Relaxed point defects in Ag2HgSiTe2Se2 (C2)

Each is one defect in a periodic cell, named by the atoms that it adds and removes. Nearby atoms may have rearranged, and its site needn't be the most stable one. Unless it was free, the lattice is the bulk crystal's, which may come from another functional.

One Ag vacancy (Ag15Hg8Se16Si8Te16), relaxed in r2SCAN+rVV10:
63
Lattice="0 -12.1129 0 10.7859 0 5.5219 -15.9667 18.1693 5.3556" pbc="T T T"
Hg 0.058 -8.831 0.177
Te -2.159 -7.246 0.872
Te -2.21 -1.205 0.895
Ag 2.54 -6.15 1.547
Ag -4.145 -3.103 1.631
Ag -4.106 2.979 1.576
Se 0.641 1.311 1.94
Se 0.52 -4.515 2.024
Si -1.281 -5.73 2.719
Si -1.267 0.333 2.696
Se 3.561 -1.411 3.146
Se -9.801 4.491 3.427
Se -9.823 10.527 3.417
Se 3.576 -7.582 3.469
Se -3.093 -4.575 3.487
Se -3.061 1.522 3.452
Ag -5.102 -0.135 3.743
Ag 1.536 2.854 3.806
Ag 1.665 -3.039 3.878
Ag -5.129 5.898 3.89
Ag -11.8 8.831 3.96
Te -0.388 -1.208 4.533
Te -7.036 1.803 4.466
Te -0.35 4.823 4.511
Te -7.101 7.839 4.479
Te 6.285 -4.19 4.61
Te 6.284 1.848 4.61
Te -13.723 5.129 4.67
Hg 3.997 0.304 5.196
Hg -9.261 12.475 5.348
Hg 4.074 -5.681 5.425
Hg -9.383 6.508 5.396
Hg -15.86 15.624 5.392
Hg -2.577 -2.637 5.503
Hg -2.551 3.407 5.488
Te 1.869 -4.233 6.348
Te -4.81 10.955 6.317
Te -11.451 13.919 6.277
Te 1.901 1.804 6.353
Te -4.785 4.802 6.393
Te -11.625 7.747 6.465
Ag -0.033 -0.113 7.045
Ag -6.76 2.849 7.005
Ag -0.028 5.906 7.031
Ag -6.707 8.981 6.951
Se 4.543 -1.518 7.393
Se -8.758 4.524 7.374
Se -2.063 7.555 7.443
Se -8.77 10.583 7.372
Se -2.067 1.512 7.501
Se 4.59 4.548 7.464
Si -10.577 9.391 8.095
Si -10.581 15.476 8.105
Si 2.793 -2.729 8.184
Si 2.797 3.336 8.187
Si -3.869 6.358 8.19
Si -3.887 12.426 8.19
Se -5.678 7.575 8.862
Se -5.652 13.648 8.951
Ag -7.751 5.989 9.27
Ag -7.761 12.063 9.257
Ag -1.272 3.091 9.412
Te -2.985 10.838 9.967

One Se vacancy (Ag12Hg6Se11Si6Te12, charge +2), relaxed in r2SCAN+rVV10:
47
Lattice="-4.0978 9.0846 -5.4803 4.0978 9.0846 5.4803 5.1808 0 -10.8775" pbc="T T T"
Ag 2.768 5.747 -12.604
Te 0.75 7.756 -11.971
Ag 3.137 12.405 -11.9
Hg 5.107 9.657 -10.809
Hg 5.211 15.588 -10.641
Te 2.737 4.877 -9.958
Te 2.812 10.823 -9.803
Ag 0.887 8.63 -9.388
Se 5.652 7.47 -9.039
Se -0.984 10.499 -8.953
Se 5.691 13.484 -8.999
Si 3.836 6.39 -8.2
Si 3.838 12.467 -8.12
Se 2.114 7.595 -7.351
Se 2.127 13.774 -7.403
Ag 0.219 12.021 -7.261
Ag 6.658 8.913 -7.184
Ag 0.032 6.025 -7.027
Te 4.773 4.619 -6.589
Te 4.808 10.882 -6.388
Te -1.921 7.906 -6.297
Hg 2.547 9.625 -5.333
Hg 2.659 3.611 -5.102
Hg 2.607 15.555 -5.147
Te 6.902 7.814 -4.613
Te 0.339 11.158 -4.576
Te 0.314 4.918 -4.514
Ag 5.071 5.646 -4.066
Ag -0.938 8.883 -3.977
Ag 5.136 11.738 -3.84
Se 3.156 7.53 -3.547
Se 3.235 13.562 -3.418
Si 1.323 6.441 -2.738
Si 1.339 12.523 -2.678
Si 1.262 0.363 -2.635
Si 7.44 8.989 -2.52
Se -0.345 13.917 -2.067
Se -0.47 7.559 -1.866
Se 6.146 10.594 -1.786
Ag 4.051 8.965 -1.607
Te 2.263 4.785 -1.063
Te 2.198 10.928 -0.89
Hg -0.242 3.902 -0.372
Te 4.461 7.969 0.968
Ag 2.555 5.904 1.375
Ag 2.699 11.89 1.667
Se 3.567 10.558 3.707

One Se vacancy (Ag12Hg6Se11Si6Te12), loosely relaxed in r2SCAN+rVV10:
47
Lattice="-4.0978 9.0846 -5.4803 4.0978 9.0846 5.4803 5.1808 0 -10.8775" pbc="T T T"
Si 0.29 9.541 -13.608
Ag 1.941 11.47 -12.833
Ag 2.854 5.904 -12.47
Te 0.849 7.819 -11.783
Te 2.95 10.938 -10.058
Te 2.959 4.771 -9.938
Ag 1.183 8.901 -9.256
Se 5.698 7.568 -8.94
Se -0.916 10.562 -8.881
Se 5.729 13.59 -8.861
Si 3.924 6.362 -8.177
Si 3.896 12.425 -8.183
Se 2.093 13.628 -7.431
Se 2.071 7.403 -7.34
Ag -0.205 5.948 -6.904
Ag 6.651 8.864 -6.872
Ag 0.134 11.925 -6.927
Te 4.987 4.798 -6.436
Te 4.71 10.869 -6.325
Te -1.936 8.058 -6.121
Hg 2.701 3.439 -5.46
Hg 2.427 9.495 -5.424
Hg 2.641 15.608 -5.443
Te 0.486 4.806 -4.49
Te 0.161 10.862 -4.404
Te 7.25 7.968 -4.344
Ag 5.246 5.914 -3.941
Ag -2.546 9.691 -3.892
Ag 5.085 11.856 -3.733
Se 3.225 7.602 -3.493
Se 3.037 13.595 -3.422
Si 1.384 6.464 -2.752
Si 1.229 12.416 -2.655
Si 1.358 0.354 -2.639
Se -0.486 7.665 -2.261
Se 6.485 10.572 -1.918
Se -0.655 13.45 -1.882
Ag 4.365 9.004 -1.585
Te 2.346 4.962 -0.921
Te 2.251 10.844 -0.923
Hg -0.047 3.71 -0.387
Hg -0.062 9.428 -0.136
Hg -0.067 15.439 -0.119
Te 4.504 7.935 1.009
Ag 2.571 11.93 1.577
Ag 2.638 5.936 1.686
Se 3.586 10.567 3.57

One Se vacancy (Ag12Hg6Se11Si6Te12, charge +1, atomic moments summing to 0.6 μB), loosely relaxed in r2SCAN+rVV10:
47
Lattice="-4.0978 9.0846 -5.4803 4.0978 9.0846 5.4803 5.1808 0 -10.8775" pbc="T T T"
Ag 2.65 5.806 -12.605
Te 0.666 7.812 -11.979
Ag 3.033 12.391 -11.956
Hg 5.05 9.575 -10.809
Hg 5.142 15.574 -10.513
Te 2.746 4.878 -9.992
Te 2.772 10.797 -9.838
Ag 0.82 8.531 -9.36
Se 5.677 7.377 -9.076
Se 5.696 13.44 -8.998
Se -0.981 10.478 -8.916
Si 3.855 6.329 -8.198
Si 3.788 12.462 -8.169
Se 2.146 13.838 -7.46
Se 2.316 1.776 -7.442
Se 2.168 7.599 -7.365
Ag 6.606 8.99 -7.35
Ag 0.257 12.092 -7.348
Ag 0.057 6.111 -7.008
Te 4.716 4.641 -6.49
Te 4.725 10.855 -6.444
Te -1.966 7.882 -6.255
Hg 2.529 9.566 -5.251
Hg 2.509 3.461 -5.19
Hg 2.808 15.523 -4.967
Te 7.042 8.099 -4.678
Te 0.354 11.22 -4.617
Te 0.303 4.949 -4.505
Ag 5.354 5.945 -4.177
Ag -0.89 8.942 -4.014
Ag 5.087 11.724 -3.937
Se 3.166 7.572 -3.477
Se 3.247 13.498 -3.281
Si 1.317 6.464 -2.729
Si 1.269 0.332 -2.611
Si 1.329 12.452 -2.623
Si 6.761 8.625 -2.195
Se -0.325 13.862 -1.986
Se -0.527 7.555 -1.916
Ag 4.333 9.02 -1.559
Te 2.273 4.804 -1.061
Te 2.195 10.784 -0.897
Hg -0.234 3.881 -0.391
Te 4.531 7.911 0.998
Ag 2.642 5.84 1.418
Ag 2.719 11.856 1.579
Se 3.566 10.573 3.659

One Si vacancy (Ag16Hg8Se16Si7Te16), relaxed in r2SCAN+rVV10:
63
Lattice="0 -12.1129 0 10.7859 0 5.5219 -15.9667 18.1693 5.3556" pbc="T T T"
Hg 0.02 -2.805 0.055
Te -2.174 -7.158 0.894
Te -2.27 -1.426 0.998
Ag 2.73 -0.193 1.626
Ag -4.097 3.028 1.556
Ag 2.434 -5.962 1.681
Ag -4.261 -3.403 1.687
Se 0.836 1.683 1.811
Se 0.482 -4.346 2.35
Si -7.971 -2.727 2.685
Si -1.309 -5.709 2.818
Si 5.325 -2.683 2.788
Te -1.027 0.316 2.898
Se -9.834 4.452 3.342
Se -9.782 10.615 3.314
Se 3.67 -7.518 3.434
Se -3.276 1.511 3.47
Se 3.417 -1.695 3.599
Se -3.057 -4.551 3.656
Ag -5.102 5.888 3.736
Ag 1.654 2.98 3.923
Ag -5.327 -0.139 3.975
Ag 0.531 -2.649 4.486
Te -7.054 7.821 4.469
Te 6.338 -10.274 4.595
Te 6.406 -4.184 4.562
Te -7.085 1.895 4.554
Te -0.413 4.78 4.563
Hg 4.117 0.323 5.315
Hg -9.3 6.411 5.268
Hg 4.141 -5.602 5.421
Hg -1.981 -2.187 5.428
Hg -9.279 12.451 5.352
Hg -2.645 3.358 5.509
Te 1.914 -4.206 6.346
Te 1.856 1.649 6.321
Te -11.459 7.897 6.26
Te -4.611 10.761 6.319
Te -11.459 13.943 6.296
Te -4.816 4.881 6.355
Ag 0.002 -0.599 6.498
Ag -0.049 6.014 7.016
Ag -6.61 8.901 6.977
Ag -6.807 3.061 7.093
Se -1.928 1.327 7.284
Se -8.696 10.532 7.318
Se 4.513 4.494 7.387
Se -8.881 4.631 7.424
Se 4.626 -1.555 7.482
Se -2.131 7.556 7.465
Si 2.752 3.257 8.14
Si -10.52 9.396 8.094
Si -3.82 12.397 8.07
Si -3.856 6.336 8.223
Se -5.618 13.605 8.816
Se -5.708 7.485 8.963
Ag -1.102 2.816 9.227
Ag -7.684 11.994 9.184
Ag -1.097 9.055 9.302
Ag -7.736 17.939 9.445
Te -2.989 4.741 10.022
Te -2.938 11.042 10.032
Hg -5.205 9.587 10.696

Au in place of one Hg atom (Ag12AuHg5Se12Si6Te12, charge +1), relaxed in r2SCAN+rVV10:
48
Lattice="-4.0978 9.0846 -5.4803 4.0978 9.0846 5.4803 5.1808 0 -10.8775" pbc="T T T"
Se 1.492 10.699 -14.536
Ag 2.622 11.755 -12.494
Ag 2.62 5.869 -12.419
Te 0.813 7.982 -11.819
Te 3.003 4.765 -9.968
Te 2.943 10.893 -9.909
Ag 0.933 8.978 -9.202
Se 5.679 7.593 -8.965
Se -1.033 10.661 -8.937
Se 5.685 13.653 -8.934
Si 3.918 0.336 -8.231
Si 3.917 6.358 -8.215
Si 3.892 12.483 -8.155
Se 2.072 7.471 -7.436
Se 2.059 13.597 -7.359
Ag -0.057 5.883 -7.009
Ag 6.74 8.944 -7.042
Ag -0.027 11.944 -6.939
Te 4.886 4.825 -6.419
Te -1.845 7.951 -6.314
Te 4.857 10.946 -6.347
Hg 2.597 3.503 -5.582
Hg 2.628 15.674 -5.552
Hg 2.626 9.478 -5.545
Te 0.386 4.817 -4.518
Te 7.037 7.853 -4.504
Te 0.406 10.836 -4.484
Ag 5.157 5.827 -3.864
Ag 5.089 11.986 -3.769
Ag -1.691 9.059 -3.706
Se 3.147 7.536 -3.532
Se 3.084 13.666 -3.537
Si 1.334 6.399 -2.764
Si 1.315 12.467 -2.756
Si 1.288 0.368 -2.674
Se -0.498 7.529 -1.988
Se -0.55 13.545 -1.99
Se 6.176 10.517 -1.937
Ag 4.08 8.896 -1.556
Te 2.183 4.875 -0.893
Te 2.265 10.96 -0.924
Au -0.063 3.672 -0.253
Hg -0.017 9.584 -0.099
Hg -0.017 15.566 -0.109
Te 4.488 7.891 0.982
Ag 2.53 5.949 1.632
Ag 2.522 11.961 1.641
Se 3.582 10.629 3.563

Au in place of one Hg atom (Ag12AuHg5Se12Si6Te12, charge +3), loosely relaxed in r2SCAN+rVV10:
48
Lattice="-4.0978 9.0846 -5.4803 4.0978 9.0846 5.4803 5.1808 0 -10.8775" pbc="T T T"
Se 1.551 10.612 -14.431
Ag 2.66 11.918 -12.516
Ag 2.563 5.963 -12.428
Te 0.726 7.939 -11.735
Te 3.113 4.805 -10.023
Te 2.942 10.924 -9.958
Ag 1.035 9.021 -9.184
Se 5.724 7.547 -8.916
Se -1.021 10.594 -8.94
Se 5.681 13.598 -8.853
Si 3.898 0.291 -8.177
Si 3.935 6.35 -8.15
Si 3.864 12.426 -8.118
Se 2.085 7.474 -7.425
Se 2.031 13.586 -7.365
Ag 6.785 8.994 -7.059
Ag -0.003 5.895 -7.05
Ag -0.062 12.017 -7.024
Te -1.866 7.863 -6.351
Te 4.866 4.819 -6.345
Te 4.814 10.872 -6.328
Hg 2.592 3.502 -5.438
Hg 2.591 9.445 -5.44
Hg 2.592 15.538 -5.441
Te 0.318 4.817 -4.532
Te 7.047 7.863 -4.526
Te 0.368 10.872 -4.549
Ag 5.241 12.016 -3.852
Ag 5.182 5.897 -3.827
Ag -1.603 8.995 -3.819
Se 3.095 7.475 -3.451
Se 3.151 13.587 -3.513
Si 1.317 12.427 -2.76
Si 1.285 0.291 -2.702
Si 1.245 6.351 -2.727
Se -0.545 7.547 -1.962
Se -0.5 13.598 -2.025
Se 6.205 10.594 -1.937
Ag 4.148 9.022 -1.692
Te 2.067 4.806 -0.853
Te 2.239 10.925 -0.919
Au -0.001 3.385 -0.001
Hg 0 9.524 -0.002
Hg 0 15.49 -0.001
Te 4.458 7.938 0.856
Ag 2.618 5.966 1.553
Ag 2.521 11.918 1.639
Se 3.631 10.611 3.552

Au in place of one Hg atom (Ag12AuHg5Se12Si6Te12, charge -1), loosely relaxed in r2SCAN+rVV10:
48
Lattice="-4.0978 9.0846 -5.4803 4.0978 9.0846 5.4803 5.1808 0 -10.8775" pbc="T T T"
Se 1.47 10.682 -14.53
Ag 2.811 5.715 -12.464
Ag 2.618 11.829 -12.53
Te 0.812 7.828 -11.933
Hg 5.165 9.568 -10.892
Te 2.886 4.82 -9.888
Te 2.913 10.92 -9.939
Ag 1.009 8.831 -9.386
Se 5.697 7.558 -8.961
Se -0.992 10.574 -9.003
Se 5.685 13.631 -8.97
Si 3.916 0.358 -8.166
Si 3.875 6.416 -8.193
Si 3.886 12.489 -8.168
Se 2.094 7.59 -7.377
Se 2.082 13.611 -7.349
Ag 0.053 5.885 -7.07
Ag 6.782 8.894 -7.013
Ag 0.019 11.927 -7.029
Te 4.866 4.872 -6.406
Te -1.838 7.922 -6.413
Te 4.875 10.945 -6.392
Hg 2.605 3.545 -5.465
Hg 2.62 9.62 -5.442
Hg 2.629 15.701 -5.434
Te 0.352 4.886 -4.522
Te 7.005 7.885 -4.453
Te 0.342 10.902 -4.486
Ag 5.128 5.823 -3.845
Ag -1.715 8.986 -3.841
Ag 5.099 11.849 -3.78
Se 3.128 7.583 -3.533
Se 3.091 13.603 -3.52
Si 1.276 0.385 -2.714
Si 1.322 6.443 -2.734
Si 1.281 12.478 -2.717
Se -0.512 7.594 -1.991
Se -0.537 13.601 -1.929
Se 6.183 10.53 -1.838
Ag 4.122 8.855 -1.514
Te 2.172 4.833 -0.986
Te 2.247 10.929 -0.926
Au -0.2 3.849 -0.285
Hg -0.012 15.676 -0.032
Te 4.436 7.849 1.022
Ag 2.503 5.786 1.552
Ag 2.567 11.931 1.634
Se 3.623 10.641 3.607

Au in place of one Hg atom (Ag12AuHg5Se12Si6Te12, atomic moments summing to 0.7 μB), loosely relaxed in r2SCAN+rVV10:
48
Lattice="-4.0978 9.0846 -5.4803 4.0978 9.0846 5.4803 5.1808 0 -10.8775" pbc="T T T"
Se 1.487 10.681 -14.52
Ag 2.643 11.78 -12.502
Ag 2.635 5.838 -12.431
Te 0.803 7.933 -11.832
Te 3.006 4.763 -9.962
Te 2.942 10.895 -9.922
Ag 0.957 8.947 -9.241
Se 5.687 7.591 -8.958
Se -1.028 10.643 -8.958
Se 5.688 13.637 -8.95
Si 3.917 0.345 -8.196
Si 3.908 6.372 -8.216
Si 3.898 12.473 -8.161
Se 2.08 7.495 -7.416
Se 2.07 13.593 -7.367
Ag -0.023 5.867 -7.013
Ag 6.744 8.904 -6.994
Ag -0.004 11.929 -6.962
Te 4.886 4.842 -6.422
Te -1.829 7.946 -6.359
Te 4.865 10.939 -6.36
Hg 2.599 3.515 -5.568
Hg 2.623 9.514 -5.519
Hg 2.611 15.66 -5.505
Te 0.38 4.824 -4.505
Te 7.038 7.842 -4.459
Te 0.386 10.85 -4.479
Ag 5.135 5.815 -3.864
Ag -1.691 9.018 -3.753
Ag 5.129 11.952 -3.779
Se 3.142 7.554 -3.531
Se 3.097 13.634 -3.528
Si 1.334 6.411 -2.754
Si 1.282 0.379 -2.684
Si 1.313 12.464 -2.742
Se -0.503 7.537 -1.981
Se -0.532 13.56 -1.96
Se 6.167 10.513 -1.893
Ag 4.088 8.867 -1.524
Te 2.208 4.873 -0.92
Te 2.268 10.947 -0.922
Au -0.061 3.698 -0.282
Hg -0.011 9.565 -0.087
Hg -0.001 15.614 -0.083
Te 4.463 7.872 1.011
Ag 2.508 5.895 1.629
Ag 2.535 11.941 1.645
Se 3.587 10.622 3.59

Au in place of one Hg atom (Ag12AuHg5Se12Si6Te12, charge +2, atomic moments summing to 0.7 μB), loosely relaxed in r2SCAN+rVV10:
48
Lattice="-4.0978 9.0846 -5.4803 4.0978 9.0846 5.4803 5.1808 0 -10.8775" pbc="T T T"
Se 1.521 10.691 -14.518
Ag 2.577 5.952 -12.458
Ag 2.606 11.811 -12.49
Te 0.767 7.996 -11.794
Te 3.069 4.788 -10.042
Te 2.948 10.888 -9.929
Ag 0.967 8.989 -9.181
Se 5.687 7.584 -8.958
Se -1.033 10.639 -8.937
Se 5.674 13.63 -8.903
Si 3.92 0.347 -8.224
Si 3.932 6.344 -8.2
Si 3.879 12.451 -8.147
Se 2.077 7.45 -7.436
Se 2.04 13.588 -7.382
Ag -0.053 5.876 -7.028
Ag 6.704 8.933 -7.014
Ag -0.046 11.983 -6.969
Te 4.892 4.838 -6.374
Te -1.835 7.93 -6.31
Te 4.827 10.918 -6.331
Hg 2.6 15.637 -5.558
Hg 2.601 3.497 -5.55
Hg 2.587 9.46 -5.526
Te 0.375 4.819 -4.524
Te 7.062 7.844 -4.495
Te 0.381 10.852 -4.508
Ag 5.14 5.897 -3.829
Ag 5.16 12.05 -3.815
Ag -1.673 9.05 -3.718
Se 3.102 13.655 -3.551
Se 3.123 7.546 -3.489
Si 1.325 12.456 -2.768
Si 1.296 0.339 -2.674
Si 1.312 6.38 -2.75
Se -0.508 7.539 -1.981
Se 6.184 10.571 -1.962
Se -0.534 13.547 -2
Ag 4.125 8.951 -1.582
Te 2.142 4.866 -0.86
Te 2.271 10.967 -0.923
Au -0.046 3.522 -0.26
Hg -0.001 9.585 -0.1
Hg -0.003 15.535 -0.101
Te 4.473 7.906 0.952
Ag 2.55 5.969 1.64
Ag 2.523 11.973 1.646
Se 3.568 10.588 3.546

Sb in place of one Te atom (Ag12Hg6SbSe12Si6Te11, charge -1), relaxed in r2SCAN+rVV10:
48
Lattice="-4.0978 9.0846 -5.4803 4.0978 9.0846 5.4803 5.1808 0 -10.8775" pbc="T T T"
Se 1.598 10.528 -14.502
Ag 2.622 5.835 -12.487
Ag 2.575 11.897 -12.549
Te 0.764 7.902 -11.882
Hg 5.111 15.647 -10.902
Hg 5.17 3.564 -10.836
Te 2.931 4.912 -9.909
Te 2.907 10.939 -9.946
Ag 0.956 8.94 -9.335
Se 5.695 7.621 -9.002
Se -1.075 10.618 -9.025
Se 5.674 13.594 -8.962
Si 3.865 0.369 -8.177
Si 3.94 6.445 -8.103
Si 3.866 12.469 -8.147
Se 2.055 7.58 -7.417
Se 2.075 13.61 -7.322
Ag 0.032 11.883 -7.064
Ag 0.103 5.808 -6.995
Ag 6.749 8.813 -6.96
Te -1.87 7.826 -6.451
Sb 5.068 4.924 -6.402
Te 4.84 10.892 -6.389
Hg 2.561 9.547 -5.492
Hg 2.771 3.874 -5.446
Hg 2.618 15.667 -5.417
Te 0.341 10.913 -4.498
Te 0.328 4.825 -4.447
Te 6.969 7.845 -4.401
Ag -1.529 8.821 -3.925
Ag 5.05 5.76 -3.845
Ag 5.203 11.881 -3.839
Se 3.071 7.554 -3.498
Se 3.151 13.605 -3.515
Si 1.284 0.353 -2.712
Si 1.256 6.429 -2.708
Si 1.337 12.474 -2.733
Se -0.534 7.577 -1.895
Se -0.489 13.572 -1.936
Se 6.218 10.608 -1.839
Ag 4.224 8.864 -1.573
Te 2.288 10.908 -0.963
Te 2.244 4.867 -0.943
Hg 0.009 9.649 0.009
Te 4.426 7.863 0.995
Ag 2.499 5.842 1.625
Ag 2.517 11.863 1.617
Se 3.571 10.557 3.587

Sb in place of one Te atom (Ag12Hg6SbSe12Si6Te11, charge +1), loosely relaxed in r2SCAN+rVV10:
48
Lattice="-4.0978 9.0846 -5.4803 4.0978 9.0846 5.4803 5.1808 0 -10.8775" pbc="T T T"
Se 1.505 10.755 -14.372
Ag 2.632 5.8 -12.461
Ag 2.567 11.884 -12.345
Te 0.793 7.903 -11.841
Te 2.964 4.806 -9.922
Te 2.963 10.832 -9.876
Ag 0.935 8.873 -9.243
Se 5.696 7.58 -8.972
Se -1.039 10.598 -9.02
Se 5.705 13.622 -8.99
Si 3.927 12.477 -8.178
Si 3.883 0.374 -8.107
Si 3.956 6.358 -8.149
Se 2.081 7.462 -7.395
Se 2.083 13.567 -7.386
Ag -0.088 5.887 -6.98
Ag 6.676 8.863 -6.972
Ag 0.009 11.88 -7.043
Te 4.864 10.958 -6.363
Te -1.832 7.99 -6.329
Sb 5.023 4.955 -6.203
Hg 2.539 9.598 -5.673
Hg 2.746 3.647 -5.511
Hg 2.627 15.644 -5.477
Te 0.382 4.778 -4.515
Te 7.089 7.889 -4.452
Te 0.356 10.883 -4.515
Ag 5.155 11.895 -3.774
Ag 5.107 6.041 -3.652
Ag -1.709 9.062 -3.738
Se 3.061 7.605 -3.593
Se 3.134 13.614 -3.515
Si 1.291 6.395 -2.783
Si 1.34 12.438 -2.761
Si 1.294 0.349 -2.737
Se -0.534 7.528 -1.994
Se -0.505 13.525 -1.936
Se 6.145 10.537 -1.831
Ag 4.131 8.785 -1.566
Te 2.293 4.923 -0.965
Te 2.28 10.883 -0.96
Hg -0.029 3.603 -0.238
Hg 0.012 9.543 -0.104
Hg 0.016 15.599 -0.11
Te 4.458 7.812 1.009
Ag 2.527 11.906 1.593
Ag 2.477 5.842 1.673
Se 3.56 10.547 3.538

Sb in place of one Te atom (Ag12Hg6SbSe12Si6Te11, atomic moments summing to 0.6 μB), loosely relaxed in r2SCAN+rVV10:
48
Lattice="-4.0978 9.0846 -5.4803 4.0978 9.0846 5.4803 5.1808 0 -10.8775" pbc="T T T"
Se 1.562 10.629 -14.414
Ag 2.627 5.835 -12.486
Ag 2.597 11.919 -12.442
Te 0.758 7.89 -11.858
Te 2.933 4.845 -9.927
Te 2.929 10.88 -9.917
Ag 0.957 8.906 -9.296
Se 5.69 7.591 -8.99
Se -1.059 10.6 -9.028
Se 5.691 13.6 -8.975
Si 3.922 6.405 -8.156
Si 3.894 12.467 -8.165
Si 3.866 0.37 -8.131
Se 2.063 7.524 -7.401
Se 2.082 13.574 -7.338
Ag 0.024 11.866 -7.058
Ag 0.033 5.827 -6.998
Ag 6.741 8.826 -6.984
Te -1.847 7.887 -6.413
Te 4.848 10.896 -6.4
Sb 5.024 4.963 -6.305
Hg 2.549 9.579 -5.555
Hg 2.735 3.763 -5.443
Hg 2.603 15.654 -5.418
Te 0.334 4.803 -4.47
Te 0.336 10.895 -4.502
Te 7.021 7.872 -4.43
Ag -1.615 8.902 -3.857
Ag 5.164 11.865 -3.842
Ag 5.079 5.906 -3.717
Se 3.059 7.569 -3.543
Se 3.137 13.601 -3.524
Si 1.327 12.461 -2.75
Si 1.284 0.35 -2.721
Si 1.26 6.408 -2.735
Se -0.53 7.561 -1.922
Se -0.496 13.575 -1.942
Se 6.183 10.595 -1.841
Ag 4.187 8.85 -1.587
Te 2.269 4.877 -0.96
Te 2.283 10.904 -0.97
Hg -0.006 3.565 -0.06
Hg 0.022 9.607 -0.027
Hg -0.018 15.629 -0.037
Te 4.423 7.861 0.992
Ag 2.494 5.85 1.624
Ag 2.519 11.861 1.606
Se 3.569 10.555 3.574

In in place of one Si atom (Ag12Hg6InSe12Si5Te12, charge -1), relaxed in r2SCAN+rVV10:
48
Lattice="-4.0978 9.0846 -5.4803 4.0978 9.0846 5.4803 5.1808 0 -10.8775" pbc="T T T"
Se 1.912 10.672 -14.498
Ag 2.662 5.771 -12.438
Ag 2.718 11.92 -12.419
Te 0.833 7.797 -11.705
Hg 5.034 9.658 -10.91
Te 3.02 4.745 -9.922
Te 2.833 10.964 -9.859
Ag 0.999 8.851 -9.186
Se 5.635 7.536 -9.034
Se -1.022 10.617 -9.04
Se 5.684 13.653 -8.991
In 3.886 0.451 -8.156
Si 3.888 6.368 -8.159
Si 3.888 12.538 -8.158
Se 2.141 7.535 -7.282
Se 2.094 13.657 -7.326
Ag 0.125 5.813 -7.053
Ag 6.777 8.849 -7.127
Ag 0.096 11.877 -7.074
Te -1.797 7.872 -6.498
Te 4.942 10.962 -6.457
Te 4.757 4.742 -6.4
Hg 2.376 3.544 -5.571
Hg 2.74 9.658 -5.405
Hg 2.587 15.743 -5.394
Te 6.944 7.794 -4.609
Te 0.422 10.894 -4.519
Te 0.247 4.919 -4.442
Ag -1.439 8.796 -3.965
Ag 5.111 5.765 -3.883
Ag 5.068 11.919 -3.899
Se 3.12 7.558 -3.532
Se 3.085 13.631 -3.513
Si 1.299 0.401 -2.719
Si 1.298 6.459 -2.718
Si 1.298 12.479 -2.719
Se -0.524 7.559 -1.906
Se -0.486 13.636 -1.924
Se 5.86 10.673 -1.815
Ag 4.032 8.794 -1.471
Te 2.347 4.918 -0.995
Te 2.172 10.893 -0.919
Hg 0.013 15.746 -0.038
Hg 0.22 3.541 0.135
Te 4.392 7.871 1.062
Ag 2.468 5.813 1.616
Ag 2.505 11.875 1.635
Se 3.618 10.614 3.602

In in place of one Si atom (Ag12Hg6InSe12Si5Te12, charge +1), relaxed in r2SCAN+rVV10:
48
Lattice="-4.0978 9.0846 -5.4803 4.0978 9.0846 5.4803 5.1808 0 -10.8775" pbc="T T T"
Se 1.874 10.592 -14.44
Ag 2.69 5.91 -12.496
Ag 2.706 11.949 -12.456
Te 0.782 7.756 -11.61
Hg 5.182 15.595 -10.865
Hg 5.037 9.661 -10.8
Te 3.011 4.837 -9.967
Te 2.812 11.03 -9.874
Ag 1.019 8.961 -9.149
Se 5.615 7.51 -9.008
Se -1.052 10.601 -8.967
Se 5.73 13.609 -8.929
In 3.84 0.271 -8.192
Si 3.836 6.402 -8.12
Si 3.877 12.544 -8.131
Se 2.061 7.525 -7.282
Ag 6.818 9.026 -7.308
Ag 0.23 12.07 -7.278
Se 2.16 13.8 -7.311
Ag 0.086 5.78 -7.025
Te -1.855 7.813 -6.455
Te 4.823 10.887 -6.451
Te 4.68 4.697 -6.44
Hg 2.332 3.463 -5.514
Hg 2.664 9.529 -5.316
Hg 2.584 15.762 -5.1
Te 6.901 7.751 -4.803
Te 0.388 10.993 -4.662
Te 0.205 4.843 -4.433
Ag 5.207 5.671 -3.955
Ag -1.327 8.888 -3.995
Ag 5.183 11.951 -3.994
Se 3.135 7.434 -3.533
Se 3.103 13.571 -3.502
Si 1.269 6.389 -2.72
Si 1.268 12.458 -2.732
Si 1.26 0.385 -2.634
Se -0.509 13.646 -1.977
Se -0.489 7.597 -1.94
Se 5.9 10.688 -1.911
Ag 4.056 8.891 -1.638
Te 2.303 4.863 -0.973
Te 2.13 10.863 -0.941
Hg 0.239 3.555 0.322
Te 4.347 8.025 1.001
Ag 2.554 5.896 1.551
Ag 2.485 11.745 1.654
Se 3.624 10.665 3.694

In in place of one Si atom (Ag12Hg6InSe12Si5Te12, atomic moments summing to 0.7 μB), relaxed in r2SCAN+rVV10:
48
Lattice="-4.0978 9.0846 -5.4803 4.0978 9.0846 5.4803 5.1808 0 -10.8775" pbc="T T T"
Se 1.89 10.649 -14.451
Ag 2.627 5.795 -12.431
Ag 2.653 11.931 -12.385
Te 0.833 7.782 -11.598
Hg 5.064 9.609 -10.909
Te 3.043 4.763 -9.922
Te 2.871 10.948 -9.857
Ag 0.978 8.964 -9.1
Se -1.044 10.644 -9.055
Se 5.658 7.522 -9.023
Se 5.674 13.687 -8.981
In 3.888 0.334 -8.157
Si 3.888 6.394 -8.158
Si 3.888 12.544 -8.157
Se 2.118 7.524 -7.293
Se 2.103 13.687 -7.333
Ag 6.8 8.96 -7.215
Ag 0.152 11.893 -7.136
Ag 0.092 5.817 -7.03
Te -1.792 7.893 -6.486
Te 4.904 10.947 -6.458
Te 4.732 4.764 -6.393
Hg 2.339 3.534 -5.63
Hg 2.712 9.609 -5.404
Hg 2.589 15.699 -5.288
Te 6.945 7.782 -4.716
Te 0.413 10.914 -4.554
Te 0.239 4.887 -4.443
Ag 5.15 5.795 -3.884
Ag -1.413 8.839 -3.936
Ag 5.123 11.93 -3.931
Se 3.116 7.53 -3.525
Se 3.1 13.601 -3.492
Si 1.298 0.402 -2.719
Si 1.298 6.422 -2.719
Si 1.298 12.451 -2.719
Se -0.52 7.53 -1.912
Se 5.886 10.648 -1.866
Se -0.503 13.601 -1.945
Ag 4.008 8.839 -1.501
Te 2.356 4.885 -0.996
Te 2.182 10.912 -0.884
Hg 0.009 15.698 -0.147
Hg 0.254 3.535 0.189
Te 4.389 7.893 1.049
Ag 2.505 5.816 1.59
Ag 2.446 11.894 1.697
Se 3.639 10.643 3.616
